Relaxed structures: Cs2PbF2I4

In Cs2PbF2I4, every Cs atom was replaced by Na, K, Rb or Tl. Each began in the structure of Cs2PbF2I4, and the atoms and the lattice relaxed within its symmetry.

Na2PbF2I4 (I4/mmm), unstable to distortion according to a learned potential, relaxed in PBEsol (GPAW):
{"group": "I4/mmm", "cell": {"a": 7.997, "c": 8.525}, "sites": [["F", "4e", 0, 0, 0.2472], ["I", "8h", 0.2428, 0.2428, 0.5], ["Na", "4d", 0, 0.5, 0.25], ["Pb", "2a", 0, 0, 0]]}

Na2PbF2I4 (I4/mmm), unstable to distortion according to a learned potential, relaxed in r2SCAN (VASP):
{"group": "I4/mmm", "cell": {"a": 8.102, "c": 8.628}, "sites": [["F", "4e", 0, 0, 0.2449], ["I", "8h", 0.2451, 0.2451, 0.5], ["Na", "4d", 0, 0.5, 0.25], ["Pb", "2a", 0, 0, 0]]}

K2PbF2I4 (I4/mmm), unstable to distortion according to a learned potential, relaxed in PBEsol (GPAW):
{"group": "I4/mmm", "cell": {"a": 8.097, "c": 9.359}, "sites": [["F", "4e", 0, 0, 0.2247], ["I", "8h", 0.2448, 0.2448, 0.5], ["K", "4d", 0, 0.5, 0.25], ["Pb", "2a", 0, 0, 0]]}

K2PbF2I4 (I4/mmm), unstable to distortion according to a learned potential, relaxed in r2SCAN (VASP):
{"group": "I4/mmm", "cell": {"a": 8.225, "c": 9.385}, "sites": [["F", "4e", 0, 0, 0.225], ["I", "8h", 0.2474, 0.2474, 0.5], ["K", "4d", 0, 0.5, 0.25], ["Pb", "2a", 0, 0, 0]]}

Rb2PbF2I4 (I4/mmm), unstable to distortion according to a learned potential, relaxed in PBEsol (GPAW):
{"group": "I4/mmm", "cell": {"a": 8.12, "c": 9.96}, "sites": [["F", "4e", 0, 0, 0.2113], ["I", "8h", 0.2453, 0.2453, 0.5], ["Pb", "2a", 0, 0, 0], ["Rb", "4d", 0, 0.5, 0.25]]}

Rb2PbF2I4 (I4/mmm), unstable to distortion according to a learned potential, relaxed in r2SCAN (VASP):
{"group": "I4/mmm", "cell": {"a": 8.272, "c": 9.976}, "sites": [["F", "4e", 0, 0, 0.2118], ["I", "8h", 0.2485, 0.2485, 0.5], ["Pb", "2a", 0, 0, 0], ["Rb", "4d", 0, 0.5, 0.25]]}

Tl2PbF2I4 (I4/mmm), relaxed in PBEsol (GPAW):
{"group": "I4/mmm", "cell": {"a": 7.973, "c": 8.75}, "sites": [["F", "4e", 0, 0, 0.2415], ["I", "8h", 0.2398, 0.2398, 0.5], ["Pb", "2a", 0, 0, 0], ["Tl", "4d", 0, 0.5, 0.25]]}

Tl2PbF2I4 (I4/mmm), relaxed in r2SCAN (VASP):
{"group": "I4/mmm", "cell": {"a": 8.161, "c": 9.054}, "sites": [["F", "4e", 0, 0, 0.2334], ["I", "8h", 0.2449, 0.2449, 0.5], ["Pb", "2a", 0, 0, 0], ["Tl", "4d", 0, 0.5, 0.25]]}

Rb2PbF2I4 (I4/mmm), held on the lattice of Cs2PbF2I4, relaxed in HSE06 (VASP):
{"group": "I4/mmm", "cell": {"a": 8.333, "c": 11.168}, "sites": [["F", "4e", 0, 0, 0.1883], ["I", "8h", 0.2476, 0.2476, 0], ["Pb", "2a", 0, 0, 0], ["Rb", "4d", 0, 0.5, 0.25]]}

Rb2PbF2I4 (I4/mmm), held on the lattice of Cs2PbF2I4, relaxed in PBEsol (GPAW):
{"group": "I4/mmm", "cell": {"a": 8.123, "c": 10.805}, "sites": [["F", "4e", 0, 0, 0.1953], ["I", "8h", 0.2455, 0.2455, 0.5], ["Pb", "2a", 0, 0, 0], ["Rb", "4d", 0, 0.5, 0.25]]}

Rb2PbF2I4 (I4/mmm), held on the lattice of Cs2PbF2I4, relaxed in r2SCAN (VASP):
{"group": "I4/mmm", "cell": {"a": 8.29, "c": 10.921}, "sites": [["F", "4e", 0, 0, 0.194], ["I", "8h", 0.249, 0.249, 0.5], ["Pb", "2a", 0, 0, 0], ["Rb", "4d", 0, 0.5, 0.25]]}
